Relaxed structures from a DFT study of CH3C(CH)N adsorbed on Mo(110)

They can include metastable forms and reference structures, such as a clean host or a free molecule. Learned potentials proposed many of the starting structures, and made any amorphous part.

A slab (C3H4Mo64N), relaxed in rev-vdW-DF2 with the first 32 atoms held:
72
Lattice="10.9074 0 0 -3.6358 10.2836 0 0 0 25" pbc="T T F"
Mo 0 0 6
Mo 2.727 0 6
Mo 5.454 0 6
Mo 8.181 0 6
Mo -0.909 2.571 6
Mo 1.818 2.571 6
Mo 4.545 2.571 6
Mo 7.272 2.571 6
Mo -1.818 5.142 6
Mo 0.909 5.142 6
Mo 3.636 5.142 6
Mo 6.363 5.142 6
Mo -2.727 7.713 6
Mo 0 7.713 6
Mo 2.727 7.713 6
Mo 5.454 7.713 6
Mo 0.909 1.285 8.226
Mo 3.636 1.285 8.226
Mo 6.363 1.285 8.226
Mo 9.089 1.285 8.226
Mo 0 3.856 8.226
Mo 2.727 3.856 8.226
Mo 5.454 3.856 8.226
Mo 8.181 3.856 8.226
Mo -0.909 6.427 8.226
Mo 1.818 6.427 8.226
Mo 4.545 6.427 8.226
Mo 7.272 6.427 8.226
Mo -1.818 8.998 8.226
Mo 0.909 8.998 8.226
Mo 3.636 8.998 8.226
Mo 6.363 8.998 8.226
Mo 5.464 0.036 10.416
Mo 9.994 2.546 10.44
Mo 2.728 7.734 10.448
Mo 8.183 -0.001 10.463
Mo 1.812 2.567 10.465
Mo 4.54 2.578 10.452
Mo 7.271 2.574 10.463
Mo 0.889 5.145 10.498
Mo 3.627 5.146 10.472
Mo 6.358 5.141 10.46
Mo 9.084 5.133 10.458
Mo -2.72 7.704 10.477
Mo 0.015 7.704 10.482
Mo 5.452 7.712 10.46
Mo -3.629 10.272 10.457
Mo -0.901 10.279 10.47
Mo 0.901 1.297 12.602
Mo 3.637 1.268 12.612
Mo 6.345 1.281 12.579
Mo 9.101 1.284 12.587
Mo 0.004 3.842 12.638
Mo 2.803 3.788 12.597
Mo 5.451 3.86 12.615
Mo 8.158 3.853 12.594
Mo 4.494 6.424 12.611
Mo 7.27 6.415 12.612
Mo -1.893 9.021 12.611
Mo 3.626 8.992 12.587
Mo 6.363 8.982 12.607
Mo 0.926 9.055 12.627
Mo 1.852 6.348 12.726
Mo -1.005 6.38 12.725
N 0.377 7.567 13.858
C 0.407 5.254 14.232
C 0.683 6.559 14.75
H 0.49 4.436 14.975
C 1.11 6.88 16.149
H 1.769 7.76 16.148
H 1.634 6.03 16.604
H 0.227 7.118 16.765

A slab (C3H4Mo64N), relaxed in rev-vdW-DF2 with the first 32 atoms held:
72
Lattice="10.9074 0 0 -3.6358 10.2836 0 0 0 25" pbc="T T F"
Mo 0 0 6
Mo 2.727 0 6
Mo 5.454 0 6
Mo 8.181 0 6
Mo -0.909 2.571 6
Mo 1.818 2.571 6
Mo 4.545 2.571 6
Mo 7.272 2.571 6
Mo -1.818 5.142 6
Mo 0.909 5.142 6
Mo 3.636 5.142 6
Mo 6.363 5.142 6
Mo -2.727 7.713 6
Mo 0 7.713 6
Mo 2.727 7.713 6
Mo 5.454 7.713 6
Mo 0.909 1.285 8.226
Mo 3.636 1.285 8.226
Mo 6.363 1.285 8.226
Mo 9.089 1.285 8.226
Mo 0 3.856 8.226
Mo 2.727 3.856 8.226
Mo 5.454 3.856 8.226
Mo 8.181 3.856 8.226
Mo -0.909 6.427 8.226
Mo 1.818 6.427 8.226
Mo 4.545 6.427 8.226
Mo 7.272 6.427 8.226
Mo -1.818 8.998 8.226
Mo 0.909 8.998 8.226
Mo 3.636 8.998 8.226
Mo 6.363 8.998 8.226
Mo 4.555 2.587 10.437
Mo 0.91 5.142 10.45
Mo 2.731 7.707 10.448
Mo 8.157 7.699 10.44
Mo 5.443 0.003 10.476
Mo 8.178 -0.001 10.459
Mo 1.827 2.568 10.479
Mo 7.268 2.57 10.459
Mo 9.998 2.564 10.458
Mo 3.63 5.142 10.47
Mo 6.36 5.139 10.467
Mo 9.087 5.142 10.46
Mo -0.01 7.717 10.476
Mo 5.448 7.708 10.464
Mo -0.929 10.28 10.479
Mo 7.262 10.274 10.462
Mo 6.358 1.299 12.602
Mo 9.076 1.285 12.606
Mo 5.47 3.846 12.592
Mo -0.018 3.873 12.596
Mo 2.713 3.88 12.601
Mo 8.169 3.867 12.6
Mo -0.915 6.417 12.579
Mo 1.812 6.417 12.616
Mo 4.541 6.432 12.596
Mo 7.274 6.458 12.6
Mo 3.626 9 12.605
Mo 6.4 9.012 12.605
Mo 3.652 1.29 12.661
Mo 0.836 1.357 12.704
Mo 1.013 8.917 12.667
Mo -1.821 9.042 12.661
N -0.382 9.827 13.914
C 2.17 1.594 14.395
C 3.114 0.61 14.794
H 2.071 2.444 15.088
H 4.953 0.225 15.844
C 3.955 0.645 16.037
H 4.057 1.668 16.419
H 3.477 0.027 16.816

A slab (C3H4Mo64N), relaxed in rev-vdW-DF2 with the first 32 atoms held:
72
Lattice="10.9074 0 0 -3.6358 10.2836 0 0 0 25" pbc="T T F"
Mo 0 0 6
Mo 2.727 0 6
Mo 5.454 0 6
Mo 8.181 0 6
Mo -0.909 2.571 6
Mo 1.818 2.571 6
Mo 4.545 2.571 6
Mo 7.272 2.571 6
Mo -1.818 5.142 6
Mo 0.909 5.142 6
Mo 3.636 5.142 6
Mo 6.363 5.142 6
Mo -2.727 7.713 6
Mo 0 7.713 6
Mo 2.727 7.713 6
Mo 5.454 7.713 6
Mo 0.909 1.285 8.226
Mo 3.636 1.285 8.226
Mo 6.363 1.285 8.226
Mo 9.089 1.285 8.226
Mo 0 3.856 8.226
Mo 2.727 3.856 8.226
Mo 5.454 3.856 8.226
Mo 8.181 3.856 8.226
Mo -0.909 6.427 8.226
Mo 1.818 6.427 8.226
Mo 4.545 6.427 8.226
Mo 7.272 6.427 8.226
Mo -1.818 8.998 8.226
Mo 0.909 8.998 8.226
Mo 3.636 8.998 8.226
Mo 6.363 8.998 8.226
Mo -0.886 2.584 10.44
Mo 4.541 2.577 10.448
Mo 2.717 7.696 10.437
Mo 0.01 0.01 10.462
Mo 2.729 0.001 10.459
Mo 8.2 0.003 10.478
Mo 1.823 2.576 10.464
Mo 7.282 2.567 10.477
Mo -1.815 5.141 10.46
Mo 0.912 5.145 10.467
Mo 3.642 5.141 10.47
Mo 6.361 5.141 10.45
Mo -2.727 7.72 10.458
Mo 0.004 7.714 10.459
Mo 5.445 7.715 10.479
Mo 1.828 10.281 10.476
Mo 0.871 1.272 12.605
Mo 3.646 1.283 12.605
Mo -0.003 3.825 12.6
Mo 2.731 3.852 12.596
Mo 5.46 3.866 12.617
Mo 8.187 3.866 12.579
Mo -0.897 6.416 12.6
Mo 1.802 6.437 12.592
Mo 4.558 6.405 12.602
Mo 7.29 6.41 12.596
Mo -1.804 8.998 12.606
Mo 0.913 8.985 12.602
Mo 9.092 1.24 12.662
Mo 6.259 1.366 12.667
Mo 6.436 8.926 12.704
Mo 3.619 8.993 12.658
N 7.652 0.453 13.914
C 5.1 8.685 14.392
C 4.155 9.669 14.792
H 5.199 7.835 15.087
H 2.31 10.033 15.838
C 3.315 9.633 16.034
H 3.231 8.612 16.428
H 3.782 10.268 16.806

A slab (C3H4Mo64N), relaxed in rev-vdW-DF2 with the first 32 atoms held:
72
Lattice="10.9074 0 0 -3.6358 10.2836 0 0 0 25" pbc="T T F"
Mo 0 0 6
Mo 2.727 0 6
Mo 5.454 0 6
Mo 8.181 0 6
Mo -0.909 2.571 6
Mo 1.818 2.571 6
Mo 4.545 2.571 6
Mo 7.272 2.571 6
Mo -1.818 5.142 6
Mo 0.909 5.142 6
Mo 3.636 5.142 6
Mo 6.363 5.142 6
Mo -2.727 7.713 6
Mo 0 7.713 6
Mo 2.727 7.713 6
Mo 5.454 7.713 6
Mo 0.909 1.285 8.226
Mo 3.636 1.285 8.226
Mo 6.363 1.285 8.226
Mo 9.089 1.285 8.226
Mo 0 3.856 8.226
Mo 2.727 3.856 8.226
Mo 5.454 3.856 8.226
Mo 8.181 3.856 8.226
Mo -0.909 6.427 8.226
Mo 1.818 6.427 8.226
Mo 4.545 6.427 8.226
Mo 7.272 6.427 8.226
Mo -1.818 8.998 8.226
Mo 0.909 8.998 8.226
Mo 3.636 8.998 8.226
Mo 6.363 8.998 8.226
Mo 1.82 2.592 10.448
Mo 0.919 5.178 10.416
Mo 5.449 7.688 10.44
Mo 2.718 0.005 10.471
Mo 5.449 -0.001 10.46
Mo 10.888 0.003 10.498
Mo -0.895 2.562 10.482
Mo 4.543 2.57 10.46
Mo 7.279 2.563 10.477
Mo -1.81 5.138 10.47
Mo 3.638 5.141 10.463
Mo 6.369 5.13 10.457
Mo -0.005 7.72 10.452
Mo 2.726 7.716 10.463
Mo 8.175 7.709 10.465
Mo 4.54 10.275 10.459
Mo 3.586 1.282 12.611
Mo 6.362 1.273 12.612
Mo 5.455 3.84 12.607
Mo 0.017 3.913 12.627
Mo 2.717 3.851 12.587
Mo 8.104 3.88 12.61
Mo -0.908 6.41 12.612
Mo 1.8 6.423 12.579
Mo 4.556 6.426 12.587
Mo 7.263 6.44 12.602
Mo -1.742 8.93 12.598
Mo 0.907 9.002 12.615
Mo 3.613 8.995 12.594
Mo 6.366 8.985 12.639
Mo 0.943 1.206 12.725
Mo 8.995 1.239 12.726
N -0.529 2.426 13.859
C 10.407 0.113 14.233
C -0.218 1.417 14.749
H 6.855 9.577 14.974
C 0.22 1.738 16.145
H 0.88 2.617 16.138
H 0.748 0.887 16.595
H -0.658 1.977 16.769

A slab (C3H4Mo64N), relaxed in rev-vdW-DF2 with the first 32 atoms held:
72
Lattice="10.9074 0 0 -3.6358 10.2836 0 0 0 25" pbc="T T F"
Mo 0 0 6
Mo 2.727 0 6
Mo 5.454 0 6
Mo 8.181 0 6
Mo -0.909 2.571 6
Mo 1.818 2.571 6
Mo 4.545 2.571 6
Mo 7.272 2.571 6
Mo -1.818 5.142 6
Mo 0.909 5.142 6
Mo 3.636 5.142 6
Mo 6.363 5.142 6
Mo -2.727 7.713 6
Mo 0 7.713 6
Mo 2.727 7.713 6
Mo 5.454 7.713 6
Mo 0.909 1.285 8.226
Mo 3.636 1.285 8.226
Mo 6.363 1.285 8.226
Mo 9.089 1.285 8.226
Mo 0 3.856 8.226
Mo 2.727 3.856 8.226
Mo 5.454 3.856 8.226
Mo 8.181 3.856 8.226
Mo -0.909 6.427 8.226
Mo 1.818 6.427 8.226
Mo 4.545 6.427 8.226
Mo 7.272 6.427 8.226
Mo -1.818 8.998 8.226
Mo 0.909 8.998 8.226
Mo 3.636 8.998 8.226
Mo 6.363 8.998 8.226
Mo 3.656 5.14 10.448
Mo 0.944 5.161 10.434
Mo 4.536 10.252 10.431
Mo 5.457 -0.001 10.457
Mo 1.815 2.583 10.487
Mo 4.542 2.58 10.476
Mo 7.286 2.556 10.486
Mo 9.999 2.55 10.469
Mo 6.362 5.137 10.457
Mo 9.075 5.141 10.455
Mo -0.003 7.71 10.456
Mo 2.728 7.707 10.467
Mo 5.453 7.702 10.466
Mo 8.177 7.71 10.456
Mo -0.911 10.279 10.462
Mo 7.261 10.273 10.464
Mo 3.715 1.214 12.6
Mo 6.402 1.28 12.607
Mo 5.411 3.837 12.62
Mo -0.096 3.935 12.587
Mo 8.109 3.903 12.64
Mo -0.914 6.444 12.597
Mo 1.823 6.42 12.577
Mo 4.534 6.383 12.597
Mo 7.274 6.415 12.606
Mo -1.811 8.981 12.615
Mo 0.922 8.998 12.606
Mo 3.667 9.017 12.592
Mo 6.373 9.029 12.603
Mo 1.001 1.224 12.651
Mo 9.141 1.307 12.7
Mo 2.681 3.788 12.716
N 1.156 2.864 13.939
C 9.653 2.812 14.207
C 0.048 3.216 14.708
H 8.838 3.209 14.861
H 1.132 4.622 15.915
C 0.252 3.968 15.99
H -0.632 4.567 16.246
H 0.43 3.249 16.808
